Relaxed point defects in Ag2HgSiSeS3 (Cm)

Each is one defect in a periodic cell, named by the atoms that it adds and removes. Nearby atoms may have rearranged, and its site needn't be the most stable one. Unless it was free, the lattice is the bulk crystal's, which may come from another functional.

Hg in place of one Ag atom (Ag11Hg7S18Se6Si6, charge +1), loosely relaxed in r2SCAN:
48
Lattice="8.0007 -3.9468 -5.8013 -8.0823 3.9468 -5.8618 8.0415 7.8936 0.0302" pbc="T T T"
S 1.988 2.195 -10.122
S 6.024 6.182 -10.14
Si 1.847 3.957 -8.866
Si 5.909 7.874 -8.855
Hg 5.801 3.951 -8.76
Hg 1.803 -0.126 -8.71
S 4.162 -0.005 -7.587
S 0.121 3.937 -7.625
S 8.158 3.948 -7.604
S 4.169 7.89 -7.631
Se 7.661 0.107 -7.364
Se -4.443 3.93 -7.351
Se 3.583 3.933 -7.364
Se -0.413 7.863 -7.371
Se 11.608 3.949 -7.284
Se 7.623 7.904 -7.33
Hg 8.095 -2.045 -5.865
Ag 4.039 -1.758 -5.792
Ag 4.057 1.774 -5.809
Ag 12.141 1.774 -5.777
Ag 0.062 2.185 -5.824
Ag 0.068 5.696 -5.825
Ag 8.099 5.708 -5.814
Ag -3.931 6.113 -5.836
Ag 4.094 6.124 -5.84
Ag 4.112 9.622 -5.817
Ag 0.077 9.999 -5.83
Ag 8.113 2.273 -5.74
S 6.022 -2.215 -4.288
S 2.008 1.712 -4.29
S 10.072 1.699 -4.291
S -1.987 2.21 -4.306
S 6.023 2.262 -4.31
S -1.988 5.635 -4.314
S 6.046 5.663 -4.294
S 2.032 6.188 -4.325
S 10.03 6.202 -4.255
S 2.044 9.573 -4.326
Si -2.131 3.924 -3.051
Si 1.917 0.012 -3.004
Hg 1.92 3.965 -2.989
Si 5.93 3.957 -3.006
Si 1.902 7.88 -3.024
Hg 5.758 7.865 -2.955
Hg 5.848 0.092 -2.882
Hg 9.879 3.942 -2.909
S 0.153 -0.025 -1.761
S 4.213 3.945 -1.745

Si in place of one S atom (Ag12Hg6S17Se6Si7, charge -2), relaxed in r2SCAN:
48
Lattice="8.0007 -3.9468 -5.8013 -8.0823 3.9468 -5.8618 8.0415 7.8936 0.0302" pbc="T T T"
Si 2.027 2.376 -10.562
S 5.941 6.149 -10.053
Hg 1.58 0.459 -9.115
Si 1.826 3.928 -8.919
Si 5.827 7.856 -8.758
Hg 5.71 3.871 -8.695
S 4.155 0.03 -7.679
S 8.175 3.862 -7.584
S 0.112 3.977 -7.581
S 4.113 7.931 -7.5
Se -4.442 4.022 -7.402
Se 7.617 -0.144 -7.3
Se 11.666 3.869 -7.321
Se 3.531 4.015 -7.286
Se 7.582 7.801 -7.313
Se -0.435 7.975 -7.348
Ag 4.058 -1.759 -5.969
Ag 4.092 1.765 -5.874
Ag 0.057 2.097 -5.906
Ag 0.215 5.804 -5.904
Ag 8.107 2.041 -5.836
Ag 8.209 5.641 -5.838
Ag 3.991 9.791 -5.758
Ag 8.02 -2.323 -5.652
Ag 12.055 1.671 -5.719
Ag 4.101 6.147 -5.741
Ag -3.766 6.227 -5.666
Ag 0.049 10.171 -5.723
S -1.996 2.269 -4.358
S 5.896 -2.316 -4.265
S 2.016 1.701 -4.339
S 6.051 2.218 -4.301
S 6.123 5.641 -4.344
S -1.779 5.66 -4.281
S 10.111 6.193 -4.297
S 10.015 1.83 -4.209
S 2.059 6.1 -4.24
S 1.99 9.572 -4.223
Si 1.911 0.003 -3.052
Si 5.963 3.947 -3.057
Si -2.087 3.954 -3.02
Si 1.907 7.847 -3.026
Hg 5.844 7.921 -2.992
Hg 5.885 -0.067 -2.884
Hg 9.885 4.001 -2.866
Hg 1.864 3.862 -2.798
S 0.155 -0.042 -1.841
S 4.266 3.911 -1.789

Si in place of one S atom (Ag12Hg6S17Se6Si7, charge -1, atomic moments summing to 0.5 μB), relaxed in r2SCAN:
48
Lattice="8.0007 -3.9468 -5.8013 -8.0823 3.9468 -5.8618 8.0415 7.8936 0.0302" pbc="T T T"
Si 1.999 2.316 -10.412
S 5.963 6.186 -10.094
Hg 1.568 0.406 -8.97
Si 1.86 3.989 -8.839
Si 5.877 7.873 -8.769
Hg 5.791 3.974 -8.689
S 4.132 -0.062 -7.628
S 8.17 3.862 -7.572
S 4.113 7.938 -7.58
S 0.142 4.018 -7.529
Se -4.403 3.875 -7.437
Se -0.444 7.955 -7.352
Se 7.626 -0.053 -7.34
Se 11.645 3.912 -7.306
Se 3.587 3.993 -7.283
Se 7.56 7.761 -7.242
Ag 8.124 -2.309 -5.866
Ag 4.106 1.728 -5.891
Ag 0.076 2.096 -5.907
Ag -3.966 6.063 -5.91
Ag 4.247 -1.773 -5.824
Ag 8.118 2.079 -5.78
Ag 8.185 5.584 -5.762
Ag 0.014 5.811 -5.771
Ag 4.077 6.177 -5.785
Ag 12.069 1.726 -5.748
Ag 4.016 9.638 -5.706
Ag 0.078 10.132 -5.74
S -1.976 2.269 -4.352
S 2.045 1.701 -4.339
S 6.031 2.246 -4.301
S -2.045 5.675 -4.292
S 6.075 5.66 -4.329
S 2.017 6.155 -4.291
S 10.15 6.189 -4.346
S 6.123 -2.27 -4.245
S 10.052 1.821 -4.208
S 1.995 9.609 -4.202
Si 1.94 -0.017 -3.079
Si -2.141 3.946 -3.018
Si 5.937 3.967 -3.035
Si 1.9 7.872 -3.02
Hg 5.8 7.934 -2.991
Hg 5.943 0.012 -2.894
Hg 1.839 3.911 -2.927
Hg 9.846 4.026 -2.902
S 8.22 7.789 -1.854
S 4.214 3.956 -1.796

Si in place of one Se atom (Ag12Hg6S18Se5Si7, charge -2), relaxed in r2SCAN:
48
Lattice="8.0007 -3.9468 -5.8013 -8.0823 3.9468 -5.8618 8.0415 7.8936 0.0302" pbc="T T T"
S 2.001 2.301 -10.158
S 5.949 6.216 -10.171
Si 1.897 4.002 -8.925
Hg 5.904 4.053 -8.763
Si 5.926 7.896 -8.769
Hg 1.421 0.024 -8.468
S 4.104 0.049 -7.668
S 8.256 3.851 -7.601
S 0.193 4.036 -7.633
S 4.074 7.911 -7.635
Se -4.405 3.932 -7.4
Se 3.638 3.974 -7.403
Se 11.714 3.952 -7.404
Se 7.601 -0.045 -7.283
Se -0.469 7.929 -7.32
Si 7.427 7.883 -7.065
Ag 0.069 2.037 -6.026
Ag 8.088 5.835 -5.986
Ag 4.005 -1.729 -5.902
Ag 4.15 6.147 -5.851
Ag 4.035 1.772 -5.843
Ag 12.091 1.825 -5.842
Ag 8.026 2.13 -5.764
Ag 0.086 5.755 -5.803
Ag -3.932 6.071 -5.79
Ag 4.147 9.623 -5.793
Ag 8.098 -2.232 -5.708
Ag 0.091 10.124 -5.743
S 5.949 -2.273 -4.357
S 1.994 1.722 -4.306
S 10.057 1.792 -4.304
S 5.983 2.21 -4.256
S -1.936 2.313 -4.332
S 6.075 5.591 -4.29
S -1.959 5.685 -4.283
S 2.085 6.098 -4.324
S 10.026 6.185 -4.286
S 2.069 9.544 -4.328
Si 1.956 7.847 -3.093
Hg 5.938 7.912 -3.056
Si 1.929 -0.001 -3.041
Si 5.892 3.922 -2.979
Si -2.129 3.974 -3.002
Hg 5.929 -0.126 -2.932
Hg 1.81 3.919 -2.886
Hg 9.835 3.979 -2.836
S 0.209 -0.003 -1.776
S 4.175 3.903 -1.725

Si in place of one Se atom (Ag12Hg6S18Se5Si7, charge -1, atomic moments summing to 0.5 μB), relaxed in r2SCAN:
48
Lattice="8.0007 -3.9468 -5.8013 -8.0823 3.9468 -5.8618 8.0415 7.8936 0.0302" pbc="T T T"
S 2.038 2.273 -10.184
S 5.942 6.192 -10.169
Si 1.868 3.941 -8.903
Hg 5.818 3.98 -8.787
Si 5.893 7.888 -8.82
Hg 1.487 0.021 -8.622
S 4.129 0.038 -7.684
S 0.149 3.855 -7.618
S 8.196 4.034 -7.59
S 4.098 7.886 -7.616
Se -4.417 3.938 -7.362
Se 3.598 3.963 -7.372
Se 7.628 -0.035 -7.298
Se 11.649 3.948 -7.348
Se -0.453 7.93 -7.336
Si 7.525 7.89 -7.187
Ag 4.039 -1.707 -5.894
Ag 4.09 1.747 -5.853
Ag 0.105 1.959 -5.878
Ag 8.052 2.196 -5.878
Ag 0.085 5.698 -5.919
Ag 12.039 1.791 -5.792
Ag 8.11 5.923 -5.841
Ag -3.879 6.099 -5.815
Ag 4.077 6.14 -5.812
Ag 4.161 9.622 -5.815
Ag 8.109 -2.23 -5.72
Ag 0.079 10.126 -5.744
S 5.974 -2.256 -4.341
S 2.064 1.72 -4.274
S 9.99 1.741 -4.275
S 6.036 2.229 -4.282
S -1.949 2.271 -4.316
S 6.036 5.632 -4.286
S -1.916 5.67 -4.305
S 1.999 6.154 -4.304
S 10.077 6.183 -4.252
S 2.085 9.575 -4.348
Si 1.916 7.907 -3.071
Hg 5.862 -0.05 -2.958
Si 1.931 0 -3.011
Si 5.91 3.935 -2.998
Si -2.102 3.966 -3.018
Hg 5.873 7.911 -2.954
Hg 1.832 3.961 -2.9
Hg 9.858 3.94 -2.84
S 0.19 -0.003 -1.776
S 4.191 3.924 -1.745

Si in place of one Ag atom (Ag11Hg6S18Se6Si7, charge +3), loosely relaxed in r2SCAN:
48
Lattice="8.0007 -3.9468 -5.8013 -8.0823 3.9468 -5.8618 8.0415 7.8936 0.0302" pbc="T T T"
S 1.689 2.238 -10.44
S 6.086 6.084 -10.196
Si 1.691 4.021 -9.01
Si 6.108 7.808 -8.998
Hg 1.902 -0.493 -8.655
Hg 5.728 3.913 -8.742
S 4.341 7.968 -7.818
S 0.021 3.906 -7.709
S 8.079 3.953 -7.608
S 4.141 -0.015 -7.512
Se 3.429 3.867 -7.516
Se -0.317 7.868 -7.407
Se 7.754 7.98 -7.419
Se -4.336 3.807 -7.299
Se 7.707 -0.098 -7.163
Se 11.456 4.03 -7.183
Ag 4.048 6.14 -5.998
Si 8.029 -1.998 -5.856
Ag -0.002 5.664 -5.859
Ag 0.071 9.996 -5.92
Ag 3.943 1.851 -5.804
Ag 12.169 1.853 -5.819
Ag 0.057 2.231 -5.806
Ag 8.106 2.247 -5.805
Ag 8.072 5.79 -5.846
Ag 4.236 9.398 -5.763
Ag -3.923 5.897 -5.714
Ag 3.96 -1.64 -5.581
S 6.257 -2.259 -4.615
S 10.059 1.765 -4.372
S 5.984 2.417 -4.411
S 2.061 9.418 -4.425
S 6.008 5.746 -4.29
S 2.001 6.107 -4.318
S 1.982 1.808 -4.185
S -1.93 2.099 -4.198
S -1.93 5.523 -4.184
S 9.895 6.346 -4.11
Si -2.153 3.803 -2.96
Si 5.979 4.033 -2.992
Si 1.835 7.808 -3.015
Hg 5.468 7.799 -2.968
Si 1.985 0.158 -2.86
Hg 2.198 4.024 -2.924
Hg 9.976 3.968 -2.941
Hg 5.807 0.485 -2.826
S 4.362 3.878 -1.597
S 0.226 0.251 -1.421

Si in place of one Hg atom (Ag12Hg5S18Se6Si7, charge +2), relaxed in r2SCAN:
48
Lattice="8.0007 -3.9468 -5.8013 -8.0823 3.9468 -5.8618 8.0415 7.8936 0.0302" pbc="T T T"
S 6.054 6.163 -10.178
S 1.987 1.882 -9.994
Si 6.001 7.906 -8.968
Si 1.975 0.001 -8.825
Si 1.862 3.818 -8.724
Hg 5.822 3.964 -8.745
Si 9.909 4.077 -8.696
S 3.877 0.022 -7.7
Se -0.003 -0.011 -7.569
S 0.111 3.882 -7.551
S 4.355 7.871 -7.624
S 8.16 3.996 -7.514
Se -4.442 3.961 -7.394
Se -0.39 7.88 -7.397
Se 7.438 0.003 -7.341
Se 3.631 3.912 -7.294
Se 11.67 4.002 -7.254
Ag -4.001 6.126 -5.913
Ag 4.033 9.705 -5.901
Ag 0.116 10.07 -5.863
Ag 8.153 -2.197 -5.815
Ag 4.034 -1.701 -5.788
Ag 12.132 1.742 -5.779
Ag 0.026 2.078 -5.795
Ag 8.143 2.146 -5.79
Ag 0.055 5.736 -5.82
Ag 4.046 6.151 -5.797
Ag 3.996 1.75 -5.747
Ag 8.143 5.781 -5.747
S -2.066 5.672 -4.362
S 6.087 -2.189 -4.343
S 10.066 1.444 -4.295
S 1.969 1.741 -4.255
S -2.094 2.192 -4.349
S 6.045 2.241 -4.333
S 6.033 5.656 -4.331
S 1.986 6.442 -4.318
S 10.083 6.159 -4.222
S 2.026 9.962 -4.161
Si -2.2 3.936 -3.155
Si 1.891 0.003 -3.014
Si 5.924 3.949 -3.042
Hg 5.843 0.053 -2.949
Hg 9.942 3.829 -2.924
Hg 1.74 4.056 -2.921
Hg 5.858 7.818 -2.91
S 0.155 0.005 -1.788
S 4.16 3.979 -1.82

Si in place of one Hg atom (Ag12Hg5S18Se6Si7, charge +1, atomic moments summing to 0.6 μB), loosely relaxed in r2SCAN:
48
Lattice="8.0007 -3.9468 -5.8013 -8.0823 3.9468 -5.8618 8.0415 7.8936 0.0302" pbc="T T T"
S 5.975 6.176 -10.184
S 1.972 1.845 -9.926
Si 5.857 7.911 -8.948
Si 1.868 3.795 -8.763
Hg 5.85 3.959 -8.76
Si 9.909 4.096 -8.726
Hg 1.844 7.799 -8.7
Si 1.993 -0.001 -8.576
S 4.128 0.008 -7.719
S 0.128 3.877 -7.562
S 4.192 7.893 -7.605
Se 7.777 7.901 -7.601
S 8.17 4.017 -7.518
Se 7.605 -0.034 -7.364
Se -4.432 3.959 -7.437
Se -0.417 7.928 -7.391
Se 3.64 3.894 -7.324
Se 11.674 3.996 -7.282
Ag 0.084 5.75 -5.873
Ag 3.974 -1.674 -5.831
Ag 4.035 1.693 -5.808
Ag 12.064 1.766 -5.777
Ag 0.068 2.019 -5.85
Ag 8.11 2.146 -5.823
Ag 8.081 5.879 -5.81
Ag -4.015 6.05 -5.836
Ag 4.014 6.104 -5.807
Ag 4.007 9.751 -5.844
Ag 0.105 10.141 -5.799
Ag 8.141 -2.256 -5.747
S 6 -2.207 -4.371
S -2.018 2.196 -4.392
S -1.98 5.672 -4.374
S 10.026 1.445 -4.298
S 2.012 1.744 -4.304
S 6.045 2.246 -4.326
S 6.008 5.663 -4.328
S 10.029 6.164 -4.265
S 1.982 6.445 -4.32
S 2.007 9.992 -4.091
Si -2.061 3.929 -3.154
Si 1.9 0.009 -3.069
Hg 5.885 0.019 -2.961
Si 5.925 3.954 -3.046
Hg 1.876 4.033 -2.868
Hg 5.878 7.868 -2.921
S 0.179 0.011 -1.808
S 4.206 3.935 -1.761
